Relaxed structures: P-31m Li2ZrF6(10-10) on P42/mnm MgF2(100)

3 cells of Li2ZrF6(10-10) on 5 of MgF2(100), with [0001] along [010]; the film is strained by +2.8% and −0.5% in the plane and −0.2% along its normal. The learned potential PET-MAD placed the film on the substrate, for up to three pairs of terminations. DFT then relaxed up to 6 Å on each side of the interface, with the rest of the substrate held and the rest of the film rigid, and the same atoms of each slab alone.

The interface (170 F, 30 Li, 40 Mg and 15 Zr atoms), relaxed in r2SCAN+rVV10:
255
Lattice="0 4.5863 0 -15.1333 0 0 0 0 53.76" pbc="T T F"
F -12.108 1.638 7.356
F -9.081 1.638 7.356
F -6.054 1.638 7.356
F -3.028 1.638 7.356
F -0.001 1.638 7.356
Mg -13.621 2.237 8.338
Mg -10.594 2.237 8.338
Mg -7.567 2.237 8.338
Mg -4.541 2.237 8.338
Mg -1.514 2.237 8.338
F -12.107 3.308 9.184
F -9.08 3.308 9.184
F -6.054 3.308 9.184
F -3.027 3.308 9.184
F 0 3.308 9.184
F -13.621 0.953 9.797
F -10.594 0.953 9.797
F -7.567 0.953 9.797
F -4.541 0.953 9.797
F -1.514 0.953 9.797
Mg -12.107 0.003 10.675
Mg -9.081 0.003 10.675
Mg -6.054 0.003 10.675
Mg -3.027 0.003 10.675
Mg -0.001 0.003 10.675
F -13.62 3.659 11.564
F -10.594 3.659 11.564
F -7.567 3.659 11.564
F -4.54 3.659 11.564
F -1.514 3.659 11.564
F -12.107 1.375 12.085
F -9.08 1.375 12.085
F -6.053 1.375 12.085
F -3.027 1.375 12.085
F 0 1.375 12.085
Mg -13.62 2.293 12.985
Mg -10.593 2.293 12.985
Mg -7.567 2.293 12.985
Mg -4.54 2.293 12.985
Mg -1.513 2.293 12.985
F -12.107 3.198 13.89
F -9.08 3.198 13.89
F -6.053 3.198 13.89
F -3.027 3.198 13.89
F 0 3.198 13.89
F -13.62 0.905 14.373
F -10.593 0.905 14.373
F -7.567 0.905 14.373
F -4.54 0.905 14.373
F -1.513 0.905 14.373
Mg -12.107 0 15.278
Mg -9.08 0 15.278
Mg -6.053 0 15.278
Mg -3.027 0 15.278
Mg 0 0 15.278
F -13.62 3.682 16.183
F -10.593 3.682 16.183
F -7.567 3.682 16.183
F -4.54 3.682 16.183
F -1.513 3.682 16.183
F -12.107 1.388 16.667
F -9.08 1.388 16.667
F -6.053 1.388 16.667
F -3.027 1.388 16.667
F 0 1.388 16.667
Mg -13.62 2.293 17.572
Mg -10.593 2.293 17.572
Mg -7.567 2.293 17.572
Mg -4.54 2.293 17.572
Mg -1.513 2.293 17.572
F -12.107 3.198 18.476
F -9.08 3.198 18.476
F -6.053 3.198 18.476
F -3.027 3.198 18.476
F 0 3.198 18.476
F -13.62 0.905 18.96
F -10.593 0.905 18.96
F -7.567 0.905 18.96
F -4.54 0.905 18.96
F -1.513 0.905 18.96
Mg -12.107 0 19.865
Mg -9.08 0 19.865
Mg -6.053 0 19.865
Mg -3.027 0 19.865
Mg 0 0 19.865
F -4.529 3.649 20.731
F -7.573 3.654 20.736
F -13.616 3.666 20.765
F -10.606 3.664 20.759
F -1.505 3.667 20.785
F -6.062 1.333 21.315
F -12.099 1.361 21.296
F -9.077 1.367 21.29
F -3 1.364 21.3
F -0.015 1.371 21.301
Mg -4.518 2.287 22.15
Mg -13.625 2.281 22.165
Mg -10.587 2.305 22.179
Mg -7.582 2.327 22.178
Mg -1.503 2.319 22.24
F -6.023 3.287 22.916
F -9.107 3.304 23.001
F -15.066 3.238 23.1
F -12.131 3.199 23.086
F -3.049 3.263 23.053
F -13.628 0.888 23.589
F -10.552 0.988 23.645
F -7.585 1.049 23.685
F -4.524 1.032 23.672
F -1.532 0.975 23.7
Mg -6.08 4.582 24.328
Mg -12.082 0.006 24.437
Mg -15.131 0.055 24.544
Mg -9.057 4.563 24.547
Mg -3.029 4.499 24.574
F -7.513 3.517 25.108
F -1.403 3.497 25.22
F -10.62 3.691 25.338
F -4.692 3.822 25.381
F -13.534 3.896 25.761
F -12.233 1.339 25.865
F -14.878 1.416 26.108
F -2.62 0.692 26.343
F -9.243 1.296 26.258
Li -10.8 2.36 26.51
Li -0.844 2.768 26.746
Li -5.969 3.24 26.741
F -4.851 1.802 26.937
F -6.899 0.296 26.96
Zr -13.445 0.741 27.515
F -15.106 4.135 27.838
F -9.851 4.033 28.001
Zr -8.387 0.844 28.111
Zr -3.511 1.002 28.124
F -11.76 1.834 28.105
F -1.982 2.362 28.128
F -7.209 2.505 28.088
F -4.811 4.072 28.204
F -14.343 1.905 28.823
F -12.69 4.119 28.942
Li -10.982 3.097 29.349
Li -0.88 3.345 29.379
F -9.344 1.983 29.487
Li -5.941 3.229 29.516
F -2.487 4.463 29.487
F -4.304 2.06 29.625
F -7.545 4.443 29.625
Li -13.439 3.258 30.795
F -10.193 4.298 30.837
F -15.1 4.358 30.83
F -11.852 2.094 30.862
F -6.773 2.13 30.879
F -1.625 2.163 30.858
Li -8.462 3.202 30.858
Li -3.365 3.258 30.852
F -5.051 4.323 30.889
Zr -10.948 0.934 32.259
Zr -5.904 0.934 32.259
Zr -0.86 0.934 32.259
F -14.341 2.12 32.259
F -9.297 2.12 32.259
F -4.252 2.12 32.259
F -12.601 4.336 32.258
F -7.556 4.336 32.258
F -2.512 4.336 32.258
F -11.777 2.112 33.677
F -6.732 2.112 33.677
F -1.688 2.112 33.677
Li -13.471 3.227 33.669
Li -8.426 3.227 33.669
Li -3.382 3.227 33.669
F -10.122 4.343 33.678
F -5.077 4.343 33.678
F -0.033 4.343 33.678
F -14.299 2.114 35.083
F -9.254 2.114 35.083
F -4.21 2.114 35.083
Li -10.949 3.228 35.087
Li -5.905 3.228 35.087
Li -0.86 3.228 35.087
F -12.645 4.347 35.075
F -7.601 4.347 35.075
F -2.556 4.347 35.075
Zr -13.471 0.934 36.498
Zr -8.426 0.934 36.498
Zr -3.382 0.934 36.498
F -11.819 2.12 36.498
F -6.774 2.12 36.498
F -1.73 2.12 36.498
F -15.123 4.336 36.498
F -10.079 4.336 36.498
F -5.034 4.336 36.498
F -14.299 2.112 37.917
F -9.254 2.112 37.917
F -4.21 2.112 37.917
Li -10.949 3.227 37.908
Li -5.904 3.227 37.908
Li -0.86 3.227 37.908
F -12.644 4.343 37.917
F -7.599 4.343 37.917
F -2.555 4.343 37.917
F -11.776 2.114 39.322
F -6.732 2.114 39.322
F -1.687 2.114 39.322
Li -13.471 3.228 39.326
Li -8.427 3.228 39.326
Li -3.382 3.228 39.326
F -10.123 4.347 39.314
F -5.079 4.347 39.314
F -0.034 4.347 39.314
Zr -10.948 0.934 40.737
Zr -5.904 0.934 40.737
Zr -0.86 0.934 40.737
F -14.341 2.12 40.737
F -9.297 2.12 40.737
F -4.252 2.12 40.737
F -12.601 4.336 40.737
F -7.556 4.336 40.737
F -2.512 4.336 40.737
F -11.784 2.116 42.152
F -6.74 2.116 42.152
F -1.696 2.116 42.152
Li -13.47 3.224 42.164
Li -8.425 3.224 42.164
Li -3.381 3.224 42.164
F -10.115 4.336 42.151
F -5.071 4.336 42.151
F -0.026 4.336 42.151
Li -10.949 3.229 43.53
Li -5.905 3.229 43.53
Li -0.861 3.229 43.53
F -14.3 2.105 43.59
F -9.256 2.105 43.59
F -4.212 2.105 43.59
F -12.643 4.35 43.588
F -7.598 4.35 43.588
F -2.554 4.35 43.588
Zr -13.472 0.934 45.029
Zr -8.428 0.934 45.029
Zr -3.384 0.934 45.029
F -11.853 2.156 45.001
F -6.808 2.156 45.001
F -1.764 2.156 45.001
F -15.093 4.298 44.999
F -10.048 4.298 44.999
F -5.004 4.298 44.999
Li -10.951 3.228 46.229
Li -5.906 3.228 46.229
Li -0.862 3.228 46.229
F -14.469 2.012 46.401
F -9.424 2.012 46.401
F -4.38 2.012 46.401
F -12.477 4.444 46.404
F -7.432 4.444 46.404
F -2.388 4.444 46.404

The strained slab of P-31m Li2ZrF6(10-10) alone (90 F, 30 Li and 15 Zr atoms), relaxed in r2SCAN+rVV10:
135
Lattice="0 4.5863 0 -15.1333 0 0 0 0 33.6" pbc="T T F"
F -14.446 2.021 6.902
F -9.402 2.021 6.902
F -4.357 2.021 6.902
F -12.467 4.452 6.901
F -7.423 4.452 6.901
F -2.379 4.452 6.901
Li -10.935 3.236 7.065
Li -5.89 3.236 7.065
Li -0.846 3.236 7.065
Zr -13.457 0.943 8.274
Zr -8.412 0.943 8.274
Zr -3.368 0.943 8.274
F -11.839 2.169 8.303
F -6.794 2.169 8.303
F -1.75 2.169 8.303
F -15.075 4.303 8.303
F -10.031 4.303 8.303
F -4.986 4.303 8.303
F -14.286 2.112 9.715
F -9.241 2.112 9.715
F -4.197 2.112 9.715
F -12.627 4.359 9.714
F -7.583 4.359 9.714
F -2.538 4.359 9.714
Li -10.934 3.235 9.765
Li -5.89 3.235 9.765
Li -0.845 3.235 9.765
F -11.767 2.125 11.15
F -6.723 2.125 11.15
F -1.678 2.125 11.15
Li -13.456 3.235 11.13
Li -8.411 3.235 11.13
Li -3.367 3.235 11.13
F -10.1 4.345 11.149
F -5.056 4.345 11.149
F -0.011 4.345 11.149
Zr -10.934 0.941 12.561
Zr -5.889 0.941 12.561
Zr -0.845 0.941 12.561
F -14.326 2.128 12.561
F -9.282 2.128 12.561
F -4.237 2.128 12.561
F -12.586 4.343 12.56
F -7.541 4.343 12.56
F -2.497 4.343 12.56
F -11.762 2.12 13.979
F -6.717 2.12 13.979
F -1.673 2.12 13.979
Li -13.456 3.234 13.971
Li -8.412 3.234 13.971
Li -3.367 3.234 13.971
F -10.107 4.351 13.98
F -5.062 4.351 13.98
F -0.018 4.351 13.98
F -14.284 2.121 15.384
F -9.239 2.121 15.384
F -4.195 2.121 15.384
Li -10.934 3.235 15.389
Li -5.89 3.235 15.389
Li -0.845 3.235 15.389
F -12.63 4.354 15.377
F -7.586 4.354 15.377
F -2.542 4.354 15.377
Zr -13.456 0.941 16.8
Zr -8.412 0.941 16.8
Zr -3.367 0.941 16.8
F -11.804 2.128 16.8
F -6.76 2.128 16.8
F -1.715 2.128 16.8
F -15.108 4.343 16.799
F -10.064 4.343 16.799
F -5.019 4.343 16.799
F -14.284 2.12 18.219
F -9.24 2.12 18.219
F -4.195 2.12 18.219
Li -10.934 3.234 18.21
Li -5.889 3.234 18.21
Li -0.845 3.234 18.21
F -12.629 4.351 18.219
F -7.585 4.351 18.219
F -2.54 4.351 18.219
F -11.761 2.121 19.624
F -6.717 2.121 19.624
F -1.673 2.121 19.624
Li -13.456 3.235 19.628
Li -8.412 3.235 19.628
Li -3.368 3.235 19.628
F -10.108 4.354 19.616
F -5.064 4.354 19.616
F -0.019 4.354 19.616
Zr -10.934 0.941 21.039
Zr -5.889 0.941 21.039
Zr -0.845 0.941 21.039
F -14.326 2.128 21.039
F -9.282 2.128 21.039
F -4.237 2.128 21.039
F -12.586 4.343 21.039
F -7.541 4.343 21.039
F -2.497 4.343 21.039
F -11.77 2.124 22.454
F -6.725 2.124 22.454
F -1.681 2.124 22.454
Li -13.455 3.232 22.466
Li -8.411 3.232 22.466
Li -3.366 3.232 22.466
F -10.1 4.344 22.453
F -5.056 4.344 22.453
F -0.011 4.344 22.453
Li -10.935 3.237 23.832
Li -5.89 3.237 23.832
Li -0.846 3.237 23.832
F -14.286 2.113 23.892
F -9.241 2.113 23.892
F -4.197 2.113 23.892
F -12.628 4.358 23.89
F -7.583 4.358 23.89
F -2.539 4.358 23.89
Zr -13.458 0.941 25.331
Zr -8.413 0.941 25.331
Zr -3.369 0.941 25.331
F -11.838 2.164 25.303
F -6.794 2.164 25.303
F -1.749 2.164 25.303
F -15.078 4.305 25.301
F -10.034 4.305 25.301
F -4.989 4.305 25.301
Li -10.936 3.236 26.531
Li -5.892 3.236 26.531
Li -0.847 3.236 26.531
F -14.454 2.02 26.703
F -9.409 2.02 26.703
F -4.365 2.02 26.703
F -12.462 4.451 26.706
F -7.418 4.451 26.706
F -2.373 4.451 26.706
